Relaxed structures from a DFT study of CH2N(CH2)NH2 adsorbed on Ir(111)

They can include metastable forms and reference structures, such as a clean host or a free molecule. Learned potentials proposed many of the starting structures, and made any amorphous part.

A slab (C2H6Ir96N2), relaxed in rev-vdW-DF2 with the first 64 atoms held:
106
Lattice="10.9144 0 0 -5.4572 9.4522 0 0 0 27.5" pbc="T T F"
Ir 1.364 0.788 6
Ir 4.093 0.788 6
Ir 6.822 0.788 6
Ir 9.55 0.788 6
Ir 0 3.151 6
Ir 2.729 3.151 6
Ir 5.457 3.151 6
Ir 8.186 3.151 6
Ir -1.364 5.514 6
Ir 1.364 5.514 6
Ir 4.093 5.514 6
Ir 6.822 5.514 6
Ir -2.729 7.877 6
Ir 0 7.877 6
Ir 2.729 7.877 6
Ir 5.457 7.877 6
Ir 0 0 8.228
Ir 2.729 0 8.228
Ir 5.457 0 8.228
Ir 8.186 0 8.228
Ir -1.364 2.363 8.228
Ir 1.364 2.363 8.228
Ir 4.093 2.363 8.228
Ir 6.822 2.363 8.228
Ir -2.729 4.726 8.228
Ir 0 4.726 8.228
Ir 2.729 4.726 8.228
Ir 5.457 4.726 8.228
Ir -4.093 7.089 8.228
Ir -1.364 7.089 8.228
Ir 1.364 7.089 8.228
Ir 4.093 7.089 8.228
Ir 0 1.575 10.456
Ir 2.729 1.575 10.456
Ir 5.457 1.575 10.456
Ir 8.186 1.575 10.456
Ir -1.364 3.938 10.456
Ir 1.364 3.938 10.456
Ir 4.093 3.938 10.456
Ir 6.822 3.938 10.456
Ir -2.729 6.301 10.456
Ir 0 6.301 10.456
Ir 2.729 6.301 10.456
Ir 5.457 6.301 10.456
Ir -4.093 8.665 10.456
Ir -1.364 8.665 10.456
Ir 1.364 8.665 10.456
Ir 4.093 8.665 10.456
Ir 1.364 0.788 12.684
Ir 4.093 0.788 12.684
Ir 6.822 0.788 12.684
Ir 9.55 0.788 12.684
Ir 0 3.151 12.684
Ir 2.729 3.151 12.684
Ir 5.457 3.151 12.684
Ir 8.186 3.151 12.684
Ir -1.364 5.514 12.684
Ir 1.364 5.514 12.684
Ir 4.093 5.514 12.684
Ir 6.822 5.514 12.684
Ir -2.729 7.877 12.684
Ir 0 7.877 12.684
Ir 2.729 7.877 12.684
Ir 5.457 7.877 12.684
Ir -1.357 2.354 14.895
Ir 1.37 2.36 14.902
Ir 4.099 2.367 14.892
Ir 6.827 2.359 14.901
Ir -2.727 4.725 14.9
Ir 0.011 4.724 14.895
Ir 2.74 4.737 14.913
Ir 5.46 4.739 14.916
Ir -1.358 7.087 14.901
Ir 1.383 7.084 14.911
Ir 6.811 7.08 14.916
Ir -2.729 9.444 14.892
Ir 0.013 9.445 14.902
Ir 2.743 9.438 14.911
Ir 5.453 9.437 14.913
Ir 4.091 7.09 14.952
Ir 0.016 1.581 17.079
Ir 2.745 1.566 17.078
Ir 5.467 1.566 17.081
Ir 8.198 1.58 17.077
Ir -1.351 3.931 17.079
Ir 1.368 3.922 17.079
Ir 4.106 3.899 17.069
Ir 6.844 3.915 17.083
Ir -2.697 6.294 17.083
Ir 0.002 6.289 17.077
Ir 5.495 6.279 17.139
Ir -4.053 8.673 17.069
Ir -1.352 8.661 17.081
Ir 1.355 8.67 17.072
Ir 2.71 6.278 17.18
Ir 4.104 8.692 17.181
C 2.915 6.367 19.315
N 5.278 6.403 19.276
C 4.132 8.469 19.316
H 2.942 5.344 19.718
H 5.262 5.45 19.662
H 2.044 6.894 19.724
H 6.096 6.89 19.665
N 4.096 7.087 19.731
H 3.241 8.961 19.725
H 5.032 8.955 19.718

A slab (C2H6Ir96N2), relaxed in rev-vdW-DF2 with the first 64 atoms held:
106
Lattice="10.9144 0 0 -5.4572 9.4522 0 0 0 27.5" pbc="T T F"
Ir 1.364 0.788 6
Ir 4.093 0.788 6
Ir 6.822 0.788 6
Ir 9.55 0.788 6
Ir 0 3.151 6
Ir 2.729 3.151 6
Ir 5.457 3.151 6
Ir 8.186 3.151 6
Ir -1.364 5.514 6
Ir 1.364 5.514 6
Ir 4.093 5.514 6
Ir 6.822 5.514 6
Ir -2.729 7.877 6
Ir 0 7.877 6
Ir 2.729 7.877 6
Ir 5.457 7.877 6
Ir 0 0 8.228
Ir 2.729 0 8.228
Ir 5.457 0 8.228
Ir 8.186 0 8.228
Ir -1.364 2.363 8.228
Ir 1.364 2.363 8.228
Ir 4.093 2.363 8.228
Ir 6.822 2.363 8.228
Ir -2.729 4.726 8.228
Ir 0 4.726 8.228
Ir 2.729 4.726 8.228
Ir 5.457 4.726 8.228
Ir -4.093 7.089 8.228
Ir -1.364 7.089 8.228
Ir 1.364 7.089 8.228
Ir 4.093 7.089 8.228
Ir 0 1.575 10.456
Ir 2.729 1.575 10.456
Ir 5.457 1.575 10.456
Ir 8.186 1.575 10.456
Ir -1.364 3.938 10.456
Ir 1.364 3.938 10.456
Ir 4.093 3.938 10.456
Ir 6.822 3.938 10.456
Ir -2.729 6.301 10.456
Ir 0 6.301 10.456
Ir 2.729 6.301 10.456
Ir 5.457 6.301 10.456
Ir -4.093 8.665 10.456
Ir -1.364 8.665 10.456
Ir 1.364 8.665 10.456
Ir 4.093 8.665 10.456
Ir 1.364 0.788 12.684
Ir 4.093 0.788 12.684
Ir 6.822 0.788 12.684
Ir 9.55 0.788 12.684
Ir 0 3.151 12.684
Ir 2.729 3.151 12.684
Ir 5.457 3.151 12.684
Ir 8.186 3.151 12.684
Ir -1.364 5.514 12.684
Ir 1.364 5.514 12.684
Ir 4.093 5.514 12.684
Ir 6.822 5.514 12.684
Ir -2.729 7.877 12.684
Ir 0 7.877 12.684
Ir 2.729 7.877 12.684
Ir 5.457 7.877 12.684
Ir 0.012 0.002 14.915
Ir -1.351 2.348 14.911
Ir 1.358 2.346 14.915
Ir 4.082 2.35 14.899
Ir 6.825 2.353 14.895
Ir 0.003 4.717 14.897
Ir 2.727 4.72 14.9
Ir 5.455 4.729 14.891
Ir 8.186 4.722 14.905
Ir -4.092 7.101 14.911
Ir -1.365 7.086 14.897
Ir 1.372 7.088 14.899
Ir 4.102 7.107 14.924
Ir -2.739 9.442 14.909
Ir -0.001 9.446 14.905
Ir 2.753 9.441 14.921
Ir 2.74 1.567 17.077
Ir 5.452 1.567 17.081
Ir 8.148 1.585 17.061
Ir 1.375 3.94 17.081
Ir 4.094 3.92 17.081
Ir 6.819 3.925 17.077
Ir -1.363 3.95 17.078
Ir 5.46 6.247 17.06
Ir -2.708 6.275 17.08
Ir 0.013 6.293 17.081
Ir 2.728 6.287 17.087
Ir -1.348 8.653 17.081
Ir 1.363 8.65 17.086
Ir -0.017 1.604 17.174
Ir -4.059 8.62 17.176
Ir 4.113 8.664 17.172
C -0.461 1.112 19.162
C -4.71 8.472 19.161
N 4.846 9.082 19.157
H 9.509 1.554 19.507
H 6.112 7.43 19.498
H 0.356 1.402 19.843
H -4.052 9.029 19.848
H 3.949 7.617 20.163
H 3.129 9.036 20.164
N 4.066 8.631 20.291
